Relaxed surfaces of BTe (P63/mmc)

Miller indices refer to the conventional cell with roughly a = 3.6 Å, c = 15.0 Å. A slab's termination, or an adsorbate's site, needn't be the most stable one. Unless it was free, the lattice is the bulk crystal's, which may come from another functional.

A (0001) slab (4 B and 4 Te atoms), relaxed in r2SCAN+rVV10:
8
Lattice="3.5466 0 0 -1.7733 3.0715 0 0 0 25.7007" pbc="T T F"
Te 1.773 1.024 7.128
B 0 2.048 8.172
B 0 2.048 9.882
Te 1.773 1.024 10.928
Te 0 2.048 14.773
B 1.773 1.024 15.818
B 1.773 1.024 17.528
Te 0 2.048 18.573
